Relaxed structures from a DFT study of atomic Cu adsorbed on Al-terminated θ-CuAl2(001) precovered with 3.4 CH3CH(CH2)CH3 per nm²

They can include metastable forms and reference structures, such as a clean host or a free molecule. Learned potentials proposed many of the starting structures, and made any amorphous part.

A slab (Al64C20Cu25H45), relaxed in rev-vdW-DF2 with the first 48 atoms held:
154
Lattice="12.0884 0 0 0 12.0884 0 0 0 25" pbc="T T F"
Al 3.979 0.957 6
Al 10.023 0.957 6
Al 0.957 2.065 6
Al 7.001 2.065 6
Al 5.088 3.979 6
Al 11.132 3.979 6
Al 2.065 5.088 6
Al 8.11 5.088 6
Al 3.979 7.001 6
Al 10.023 7.001 6
Al 0.957 8.11 6
Al 7.001 8.11 6
Al 5.088 10.023 6
Al 11.132 10.023 6
Al 2.065 11.132 6
Al 8.11 11.132 6
Cu 0 0 7.218
Cu 6.044 0 7.218
Cu 3.022 3.022 7.218
Cu 9.066 3.022 7.218
Cu 0 6.044 7.218
Cu 6.044 6.044 7.218
Cu 3.022 9.066 7.218
Cu 9.066 9.066 7.218
Al 2.065 0.957 8.435
Al 8.11 0.957 8.435
Al 5.088 2.065 8.435
Al 11.132 2.065 8.435
Al 0.957 3.979 8.435
Al 7.001 3.979 8.435
Al 3.979 5.088 8.435
Al 10.023 5.088 8.435
Al 2.065 7.001 8.435
Al 8.11 7.001 8.435
Al 5.088 8.11 8.435
Al 11.132 8.11 8.435
Al 0.957 10.023 8.435
Al 7.001 10.023 8.435
Al 3.979 11.132 8.435
Al 10.023 11.132 8.435
Cu 0 0 9.653
Cu 6.044 0 9.653
Cu 3.022 3.022 9.653
Cu 9.066 3.022 9.653
Cu 0 6.044 9.653
Cu 6.044 6.044 9.653
Cu 3.022 9.066 9.653
Cu 9.066 9.066 9.653
Al 5.095 10.024 10.65
Al 7.007 8.108 10.656
Al 4 0.915 10.849
Al 10.059 0.979 10.846
Al 0.961 2.085 10.794
Al 6.999 2.098 10.751
Al 5.111 3.974 10.754
Al 11.154 3.981 10.777
Al 3.953 6.971 10.825
Al 0.952 8.137 10.766
Al 11.155 10.027 10.757
Al 8.134 11.15 10.817
Al 2.02 5.04 10.896
Al 8.05 5.099 10.902
Al 9.985 7.025 10.866
Al 2.081 11.066 10.915
Cu 0.084 0.013 12.148
Cu 3.017 2.988 12.132
Cu 9.071 3.1 12.135
Cu 12.063 6.045 12.141
Cu 5.987 6.115 12.186
Cu 3.112 9.002 12.199
Cu 8.99 9.151 12.187
Cu 6.141 12.042 12.166
Cu 6.049 9.068 12.669
Al 8.215 1.036 13.038
Al 5.321 2.273 12.996
Al 11.341 2.3 13.016
Al 11.339 8.36 13.004
Al 2.261 0.854 13.072
Al 3.964 5.002 13.072
Al 9.943 5.235 13.069
Al 2.006 6.964 13.075
Al 8.032 7.103 13.135
Al 4.137 11.033 13.147
Al 10.139 11.182 13.098
Al 1.141 4.159 13.597
Al 7.225 4.236 13.581
Al 1.225 10.242 13.571
Al 4.539 7.538 13.901
Al 7.557 10.611 13.883
H 0.143 0.632 15.408
H 11.284 5.806 15.408
H 9.262 2.484 15.514
C 1.418 4.133 15.596
C 7.194 4.301 15.596
H 9.234 8.693 15.576
C 1.425 10.244 15.571
H 6.748 2.181 15.668
H 1.975 3.186 15.751
H 6.22 4.781 15.807
H 6.067 7.486 15.846
H 1.586 9.174 15.793
H 2.094 4.939 15.925
C 4.969 7.634 15.855
H 11.383 10.405 15.883
C 7.324 10.738 15.87
H 2.346 10.766 15.89
H 11.539 3.37 16.04
H 7.968 4.981 15.998
H 6.451 10.111 16.128
H 7.013 11.784 16.057
H 4.817 8.685 16.17
C 7.267 2.936 16.301
H 2.271 7.173 16.326
C 0.189 0.197 16.421
C 11.518 5.481 16.437
C 0.225 10.758 16.379
C 8.717 2.48 16.475
C 0.145 4.127 16.458
H 4.274 5.673 16.47
H 9.363 11.008 16.514
C 8.918 8.906 16.613
C 8.5 10.369 16.786
H 1.1 0.584 16.908
H 8.779 1.464 16.895
H 0.062 6.265 16.886
C 4.328 6.699 16.89
H 8.075 8.235 16.852
H 11.408 0.57 16.986
H 10.572 5.447 17.001
H 9.252 3.163 17.158
C 2.909 7.148 17.226
H 9.756 8.641 17.277
H 5.484 3.233 17.531
C 6.543 2.953 17.652
H 2.921 8.165 17.652
H 0.194 9.087 17.792
C 0.227 10.188 17.803
C 0.451 3.721 17.906
H 6.198 6.283 17.946
H 0.941 2.737 17.95
H 2.434 6.477 17.957
H 6.581 1.965 18.14
C 5.178 6.635 18.165
H 7.009 3.686 18.331
H 1.144 10.492 18.334
C 8.154 10.649 18.255
H 1.125 4.454 18.378
H 11.452 10.552 18.384
H 7.884 11.705 18.408
H 11.62 3.671 18.512
H 5.255 7.636 18.622
H 7.294 10.034 18.567
H 4.735 5.955 18.91
H 8.999 10.412 18.921

A slab (Al64C20Cu25H45), relaxed in rev-vdW-DF2 with the first 48 atoms held:
154
Lattice="12.0884 0 0 0 12.0884 0 0 0 25" pbc="T T F"
Al 3.979 0.957 6
Al 10.023 0.957 6
Al 0.957 2.065 6
Al 7.001 2.065 6
Al 5.088 3.979 6
Al 11.132 3.979 6
Al 2.065 5.088 6
Al 8.11 5.088 6
Al 3.979 7.001 6
Al 10.023 7.001 6
Al 0.957 8.11 6
Al 7.001 8.11 6
Al 5.088 10.023 6
Al 11.132 10.023 6
Al 2.065 11.132 6
Al 8.11 11.132 6
Cu 0 0 7.218
Cu 6.044 0 7.218
Cu 3.022 3.022 7.218
Cu 9.066 3.022 7.218
Cu 0 6.044 7.218
Cu 6.044 6.044 7.218
Cu 3.022 9.066 7.218
Cu 9.066 9.066 7.218
Al 2.065 0.957 8.435
Al 8.11 0.957 8.435
Al 5.088 2.065 8.435
Al 11.132 2.065 8.435
Al 0.957 3.979 8.435
Al 7.001 3.979 8.435
Al 3.979 5.088 8.435
Al 10.023 5.088 8.435
Al 2.065 7.001 8.435
Al 8.11 7.001 8.435
Al 5.088 8.11 8.435
Al 11.132 8.11 8.435
Al 0.957 10.023 8.435
Al 7.001 10.023 8.435
Al 3.979 11.132 8.435
Al 10.023 11.132 8.435
Cu 0 0 9.653
Cu 6.044 0 9.653
Cu 3.022 3.022 9.653
Cu 9.066 3.022 9.653
Cu 0 6.044 9.653
Cu 6.044 6.044 9.653
Cu 3.022 9.066 9.653
Cu 9.066 9.066 9.653
Al 3.941 0.924 10.718
Al 0.927 2.078 10.735
Al 5.136 3.945 10.723
Al 11.14 3.986 10.746
Al 6.981 8.165 10.744
Al 8.126 11.18 10.732
Al 10.004 0.979 10.804
Al 3.928 6.951 10.772
Al 10.049 7.002 10.812
Al 5.066 10.057 10.813
Al 7.041 2.028 10.852
Al 2.029 5.03 10.889
Al 8.114 5.074 10.871
Al 0.928 8.141 10.857
Al 11.156 10.021 10.876
Al 1.989 11.082 10.893
Cu 6.086 6.054 12.091
Cu 9.134 9.069 12.116
Cu 12.049 0.005 12.15
Cu 6.005 0.071 12.164
Cu 3.018 2.997 12.16
Cu 8.957 3.02 12.197
Cu 0.03 6.029 12.15
Cu 2.989 9.11 12.174
Al 11.128 2.312 13.014
Al 5.391 2.457 12.987
Al 2.193 6.941 13.026
Al 8.124 7.005 13.008
Al 5.182 8.089 13.025
Al 9.797 11.339 12.97
Al 4.061 5.079 13.076
Al 10.017 5.063 13.054
Al 7.149 10.101 13.101
Cu 3.668 0.677 13.171
Al 1.46 1.546 13.396
Al 10.74 7.677 13.484
Al 4.565 10.59 13.532
Al 7.924 1.084 13.616
Al 1.21 4.305 13.628
Al 7.174 4.331 13.649
Al 1.827 10.93 13.692
C 11.18 8.011 15.402
H 10.366 1.154 15.502
H 5.054 6.118 15.462
H 0.18 7.835 15.487
C 7.488 1.173 15.596
H 3.286 2.795 15.582
C 1.095 4.497 15.634
C 7.466 4.723 15.61
H 3.188 8.751 15.605
H 11.022 9.083 15.613
C 1.329 10.814 15.634
H 6.609 0.507 15.708
H 7.921 5.718 15.726
H 7.111 2.185 15.802
H 0.056 4.849 15.785
H 8.457 7.921 15.829
H 0.516 10.096 15.813
H 9.165 10.979 15.791
H 0.891 11.813 15.831
H 8.248 4.009 15.927
H 0.819 2.386 16.015
H 1.751 5.32 15.976
H 10.28 6.149 16.093
H 5.6 3.78 16.205
H 3.343 11.169 16.348
C 9.891 1.504 16.439
H 9.78 2.598 16.371
C 1.341 3.247 16.492
C 6.241 4.62 16.54
C 5.4 5.897 16.488
C 10.428 7.184 16.464
C 2.83 2.906 16.58
C 2.899 9.081 16.618
C 2.466 10.55 16.634
C 8.549 0.798 16.651
C 9.055 7.792 16.75
C 8.759 11.377 16.738
H 5.99 6.766 16.826
H 7.812 10.85 16.938
H 2.07 8.433 16.952
H 3.002 1.968 17.132
H 3.369 3.712 17.105
H 4.506 5.825 17.128
H 9.175 8.788 17.201
H 10.593 1.285 17.259
H 3.756 8.903 17.286
H 8.476 7.17 17.448
H 9.473 11.119 17.537
H 8.162 1.127 17.637
H 0.129 6.634 17.597
C 11.235 7.099 17.766
C 0.752 3.406 17.899
H 11.763 3.63 17.859
H 7.233 3.384 18.047
C 6.664 4.325 17.984
C 2.053 10.964 18.052
H 1.775 12.029 18.089
H 11.402 8.108 18.178
H 1.248 4.237 18.428
H 7.307 5.133 18.372
H 1.18 10.378 18.383
H 0.891 2.492 18.5
H 10.703 6.504 18.527
H 5.79 4.239 18.65
H 2.867 10.798 18.776

A slab (Al64C20Cu25H45), relaxed in rev-vdW-DF2 with the first 48 atoms held:
154
Lattice="12.0884 0 0 0 12.0884 0 0 0 25" pbc="T T F"
Al 3.979 0.957 6
Al 10.023 0.957 6
Al 0.957 2.065 6
Al 7.001 2.065 6
Al 5.088 3.979 6
Al 11.132 3.979 6
Al 2.065 5.088 6
Al 8.11 5.088 6
Al 3.979 7.001 6
Al 10.023 7.001 6
Al 0.957 8.11 6
Al 7.001 8.11 6
Al 5.088 10.023 6
Al 11.132 10.023 6
Al 2.065 11.132 6
Al 8.11 11.132 6
Cu 0 0 7.218
Cu 6.044 0 7.218
Cu 3.022 3.022 7.218
Cu 9.066 3.022 7.218
Cu 0 6.044 7.218
Cu 6.044 6.044 7.218
Cu 3.022 9.066 7.218
Cu 9.066 9.066 7.218
Al 2.065 0.957 8.435
Al 8.11 0.957 8.435
Al 5.088 2.065 8.435
Al 11.132 2.065 8.435
Al 0.957 3.979 8.435
Al 7.001 3.979 8.435
Al 3.979 5.088 8.435
Al 10.023 5.088 8.435
Al 2.065 7.001 8.435
Al 8.11 7.001 8.435
Al 5.088 8.11 8.435
Al 11.132 8.11 8.435
Al 0.957 10.023 8.435
Al 7.001 10.023 8.435
Al 3.979 11.132 8.435
Al 10.023 11.132 8.435
Cu 0 0 9.653
Cu 6.044 0 9.653
Cu 3.022 3.022 9.653
Cu 9.066 3.022 9.653
Cu 0 6.044 9.653
Cu 6.044 6.044 9.653
Cu 3.022 9.066 9.653
Cu 9.066 9.066 9.653
Al 5.116 3.966 10.74
Al 7.005 8.109 10.662
Al 5.093 10.029 10.664
Al 0.959 2.085 10.779
Al 7.004 2.097 10.752
Al 11.154 3.987 10.77
Al 3.96 6.979 10.828
Al 0.954 8.141 10.768
Al 11.156 10.028 10.752
Al 8.131 11.154 10.816
Al 3.994 0.912 10.853
Al 10.057 0.981 10.852
Al 2.02 5.048 10.877
Al 8.05 5.091 10.916
Al 9.978 7.018 10.86
Al 2.074 11.06 10.924
Cu 0.069 0.023 12.144
Cu 3.006 2.982 12.133
Cu 9.089 3.096 12.137
Cu 12.063 6.058 12.136
Cu 5.991 6.096 12.194
Cu 3.117 9.008 12.224
Cu 8.976 9.144 12.181
Cu 6.13 12.057 12.161
Cu 6.005 9.017 12.688
Al 8.211 1.035 13.039
Al 5.324 2.287 12.995
Al 11.38 2.333 13.008
Al 3.946 5.006 13.021
Al 11.318 8.36 12.987
Al 2.241 0.856 13.075
Al 9.959 5.236 13.085
Al 2.024 6.963 13.057
Al 8.026 7.099 13.146
Al 10.123 11.174 13.093
Al 4.131 11.047 13.16
Al 1.159 4.212 13.608
Al 7.245 4.206 13.6
Al 1.177 10.248 13.567
Al 7.529 10.599 13.852
Al 4.568 7.512 13.954
H 0.04 0.714 15.373
H 11.955 6.631 15.416
H 9.223 2.295 15.494
C 1.336 4.29 15.617
C 7.336 4.306 15.612
H 9.184 8.688 15.617
C 1.297 10.318 15.572
H 6.698 2.237 15.768
H 11.267 4.219 15.827
H 1.479 9.26 15.84
H 11.239 10.483 15.803
C 7.248 10.721 15.831
H 1.641 3.257 15.879
H 2.163 4.946 15.943
H 6.439 4.892 15.882
H 8.202 4.906 15.947
H 4.603 5.959 15.916
C 4.694 7.062 15.912
H 2.19 10.877 15.899
H 6.377 10.077 16.049
H 6.908 11.76 16.012
H 5.73 7.276 16.242
C 0.066 10.83 16.331
C 0.033 0.27 16.383
C 7.315 2.957 16.351
C 0.044 4.661 16.369
C 11.926 6.177 16.422
H 4.127 9.723 16.376
C 8.723 2.372 16.476
H 2.686 7.637 16.468
H 9.263 10.999 16.541
C 8.809 8.899 16.634
H 7.95 8.231 16.82
C 8.39 10.364 16.789
H 11.225 0.64 16.906
H 0.92 0.651 16.92
H 8.709 1.367 16.927
H 10.957 6.436 16.878
C 3.697 7.646 16.922
H 0.632 6.65 17.025
H 9.35 3.02 17.112
H 9.605 8.627 17.344
C 4.051 9.09 17.275
H 5.627 3.448 17.649
C 6.664 3.086 17.733
H 12.083 9.157 17.74
H 0.113 2.985 17.773
C 0.034 4.082 17.789
H 5.025 9.122 17.79
C 0.017 10.258 17.754
H 3.299 9.541 17.94
H 3.341 5.756 17.967
C 3.637 6.792 18.194
C 8.001 10.653 18.244
H 6.646 2.119 18.263
H 11.198 4.351 18.326
H 0.91 10.57 18.319
H 11.219 10.614 18.303
H 7.222 3.805 18.356
H 0.886 4.475 18.367
H 7.711 11.707 18.379
H 7.142 10.03 18.544
H 4.625 6.76 18.681
H 2.915 7.202 18.919
H 8.831 10.436 18.936

A slab (Al64C20Cu25H45), relaxed in rev-vdW-DF2 with the first 48 atoms held:
154
Lattice="12.0884 0 0 0 12.0884 0 0 0 25" pbc="T T F"
Al 3.979 0.957 6
Al 10.023 0.957 6
Al 0.957 2.065 6
Al 7.001 2.065 6
Al 5.088 3.979 6
Al 11.132 3.979 6
Al 2.065 5.088 6
Al 8.11 5.088 6
Al 3.979 7.001 6
Al 10.023 7.001 6
Al 0.957 8.11 6
Al 7.001 8.11 6
Al 5.088 10.023 6
Al 11.132 10.023 6
Al 2.065 11.132 6
Al 8.11 11.132 6
Cu 0 0 7.218
Cu 6.044 0 7.218
Cu 3.022 3.022 7.218
Cu 9.066 3.022 7.218
Cu 0 6.044 7.218
Cu 6.044 6.044 7.218
Cu 3.022 9.066 7.218
Cu 9.066 9.066 7.218
Al 2.065 0.957 8.435
Al 8.11 0.957 8.435
Al 5.088 2.065 8.435
Al 11.132 2.065 8.435
Al 0.957 3.979 8.435
Al 7.001 3.979 8.435
Al 3.979 5.088 8.435
Al 10.023 5.088 8.435
Al 2.065 7.001 8.435
Al 8.11 7.001 8.435
Al 5.088 8.11 8.435
Al 11.132 8.11 8.435
Al 0.957 10.023 8.435
Al 7.001 10.023 8.435
Al 3.979 11.132 8.435
Al 10.023 11.132 8.435
Cu 0 0 9.653
Cu 6.044 0 9.653
Cu 3.022 3.022 9.653
Cu 9.066 3.022 9.653
Cu 0 6.044 9.653
Cu 6.044 6.044 9.653
Cu 3.022 9.066 9.653
Cu 9.066 9.066 9.653
Al 6.976 2.076 10.732
Al 5.081 3.944 10.744
Al 6.992 8.109 10.65
Al 5.084 10.022 10.659
Al 0.933 2.067 10.778
Al 11.13 3.972 10.789
Al 2.043 5.065 10.835
Al 3.962 6.989 10.833
Al 9.983 7.034 10.841
Al 0.951 8.126 10.771
Al 11.157 10.017 10.758
Al 8.156 11.191 10.799
Al 4.016 0.921 10.879
Al 10.1 1.031 10.908
Al 8.074 5.114 10.864
Al 2.081 11.063 10.924
Cu 3.011 2.94 12.132
Cu 12.03 6.032 12.131
Cu 0.049 0 12.164
Cu 9.096 3.099 12.158
Cu 5.957 6.048 12.16
Cu 3.091 8.991 12.217
Cu 8.96 9.158 12.179
Cu 6.117 12.04 12.176
Cu 6.089 9.107 12.682
Al 2.179 0.819 13.041
Al 8.16 1.049 13.022
Al 6.746 3.729 12.969
Al 0.729 3.756 13.018
Al 11.292 8.304 12.982
Al 3.884 4.981 13.059
Al 9.839 5.298 13.09
Al 1.999 6.926 13.084
Al 4.121 11.008 13.147
Al 10.086 11.177 13.054
Al 7.932 7.146 13.168
Al 4.84 1.776 13.597
Al 10.941 1.905 13.644
Al 1.129 10.161 13.579
Al 4.625 7.518 13.851
Al 7.528 10.63 13.911
C 10.879 1.497 15.632
H 2.221 1.679 15.587
C 4.99 1.803 15.604
H 8.751 3.377 15.577
H 11.14 4.373 15.627
H 6.762 5.572 15.556
C 1.29 10.365 15.58
H 4.269 5.184 15.685
H 10.262 0.593 15.787
H 11.922 1.185 15.833
H 6.048 1.519 15.77
C 4.631 7.322 15.844
H 8.344 8.217 15.79
H 11.347 8.478 15.77
H 2.234 10.904 15.769
H 4.927 2.872 15.889
H 1.775 8.265 15.857
C 7.47 10.855 15.901
H 0.484 11.044 15.918
H 7.492 11.948 16.066
H 3.989 12.044 16.11
H 3.684 7.769 16.183
H 9.558 10.378 16.203
H 5.433 7.961 16.255
H 6.483 10.512 16.269
C 4.763 5.89 16.395
C 1.264 9.075 16.421
C 4.078 0.983 16.523
C 6.227 5.466 16.516
C 2.68 1.595 16.591
H 8.348 2.013 16.649
C 8.978 2.912 16.553
H 0.305 3.609 16.634
C 11.317 3.836 16.578
C 10.464 2.568 16.658
C 11.928 8.601 16.701
C 8.591 10.19 16.714
H 6.318 4.417 16.836
C 8.386 8.678 16.794
H 2.732 2.618 17.004
H 1.999 1.002 17.22
H 11.92 7.635 17.232
H 8.675 3.623 17.338
H 6.748 6.094 17.257
H 7.432 8.454 17.3
H 11.401 9.341 17.324
H 11.069 4.532 17.396
H 9.192 8.18 17.354
H 2.966 5.948 17.638
H 3.062 9.574 17.57
H 10.628 2.132 17.665
C 4.041 5.726 17.737
C 2.016 9.275 17.743
H 5.66 0.386 17.909
C 4.667 0.859 17.934
H 4.144 4.7 18.125
C 8.692 10.791 18.121
H 8.887 11.874 18.078
H 1.532 10.073 18.331
H 4.779 1.856 18.393
H 2.02 8.357 18.353
H 4.46 6.418 18.486
H 4.016 0.256 18.589
H 9.501 10.322 18.704
H 7.747 10.64 18.671

A slab (Al64C20Cu24H45), relaxed in rev-vdW-DF2 with the first 48 atoms held:
153
Lattice="12.0884 0 0 0 12.0884 0 0 0 25" pbc="T T F"
Al 3.979 0.957 6
Al 10.023 0.957 6
Al 0.957 2.065 6
Al 7.001 2.065 6
Al 5.088 3.979 6
Al 11.132 3.979 6
Al 2.065 5.088 6
Al 8.11 5.088 6
Al 3.979 7.001 6
Al 10.023 7.001 6
Al 0.957 8.11 6
Al 7.001 8.11 6
Al 5.088 10.023 6
Al 11.132 10.023 6
Al 2.065 11.132 6
Al 8.11 11.132 6
Cu 0 0 7.218
Cu 6.044 0 7.218
Cu 3.022 3.022 7.218
Cu 9.066 3.022 7.218
Cu 0 6.044 7.218
Cu 6.044 6.044 7.218
Cu 3.022 9.066 7.218
Cu 9.066 9.066 7.218
Al 2.065 0.957 8.435
Al 8.11 0.957 8.435
Al 5.088 2.065 8.435
Al 11.132 2.065 8.435
Al 0.957 3.979 8.435
Al 7.001 3.979 8.435
Al 3.979 5.088 8.435
Al 10.023 5.088 8.435
Al 2.065 7.001 8.435
Al 8.11 7.001 8.435
Al 5.088 8.11 8.435
Al 11.132 8.11 8.435
Al 0.957 10.023 8.435
Al 7.001 10.023 8.435
Al 3.979 11.132 8.435
Al 10.023 11.132 8.435
Cu 0 0 9.653
Cu 6.044 0 9.653
Cu 3.022 3.022 9.653
Cu 9.066 3.022 9.653
Cu 0 6.044 9.653
Cu 6.044 6.044 9.653
Cu 3.022 9.066 9.653
Cu 9.066 9.066 9.653
Al 3.984 0.947 10.845
Al 10.019 0.939 10.832
Al 0.959 2.095 10.777
Al 6.989 2.091 10.756
Al 5.117 3.979 10.758
Al 11.163 3.976 10.759
Al 0.956 8.146 10.758
Al 6.983 8.133 10.846
Al 5.122 9.999 10.832
Al 11.147 10.018 10.759
Al 2.068 5.088 10.872
Al 8.079 5.072 10.885
Al 4.01 7.029 10.852
Al 10.014 7.003 10.857
Al 2.056 11.099 10.896
Al 8.086 11.1 10.85
Cu 0.037 0.021 12.124
Cu 3.011 3.038 12.12
Cu 9.08 3.05 12.11
Cu 0.017 6.037 12.124
Cu 6.086 12.073 12.147
Cu 6.055 6.059 12.165
Cu 3.054 9.076 12.168
Cu 9.037 9.091 12.168
Al 8.196 1.016 13.04
Al 5.301 2.286 13.005
Al 11.337 2.288 12.989
Al 11.37 8.347 12.999
Al 2.119 0.98 13.084
Al 3.977 5.035 13.073
Al 10.067 5.093 13.089
Al 8.204 6.949 13.064
Al 2.024 6.989 13.069
Al 3.978 11.211 13.07
Al 10.121 11.169 13.096
Al 1.135 4.161 13.578
Al 7.261 4.173 13.566
Al 4.608 7.636 13.573
Al 1.178 10.286 13.567
Al 7.507 10.529 13.615
H 0.014 0.64 15.443
H 11.402 5.958 15.407
H 9.206 8.645 15.441
H 9.302 2.414 15.508
C 5.07 7.876 15.505
H 6.175 7.856 15.528
C 1.426 4.147 15.575
C 7.28 4.284 15.577
C 1.399 10.302 15.566
C 7.229 10.652 15.602
H 6.787 2.179 15.733
H 1.93 3.172 15.737
H 6.902 11.704 15.724
H 6.321 4.789 15.793
H 4.773 8.895 15.814
H 1.607 9.239 15.78
H 2.15 4.916 15.892
H 8.074 4.959 15.947
H 6.372 10.038 15.915
H 11.356 10.378 15.901
H 2.302 10.861 15.876
H 11.51 3.504 16.038
H 4.513 5.852 16.089
H 2.416 7.221 16.054
H 9.262 11.027 16.217
C 7.339 2.942 16.325
C 0.163 4.219 16.449
C 11.616 5.613 16.434
C 0.189 10.76 16.39
C 0.095 0.196 16.45
C 8.783 2.462 16.481
C 4.519 6.869 16.534
C 8.895 8.922 16.462
C 8.421 10.377 16.533
H 8.086 8.237 16.767
H 0.999 0.614 16.925
H 8.835 1.462 16.94
H 0.205 6.355 16.89
C 3.087 7.215 16.93
H 11.31 0.53 17.034
H 10.669 5.631 16.997
H 9.348 3.159 17.122
H 9.751 8.744 17.131
H 3.047 8.217 17.386
H 6.438 6.532 17.534
H 5.594 3.322 17.586
C 6.65 3.028 17.692
H 2.685 6.492 17.657
C 5.408 6.826 17.784
H 0.234 9.072 17.782
C 0.228 10.174 17.807
H 0.876 2.782 17.938
C 0.456 3.798 17.894
C 8.067 10.741 17.982
H 7.738 11.788 18.064
H 6.683 2.062 18.222
H 7.146 3.781 18.328
H 5.444 7.82 18.26
H 7.243 10.103 18.344
H 1.14 10.503 18.332
H 1.186 4.484 18.355
H 11.447 10.498 18.403
H 11.631 3.816 18.511
H 5.021 6.108 18.525
H 8.927 10.597 18.655
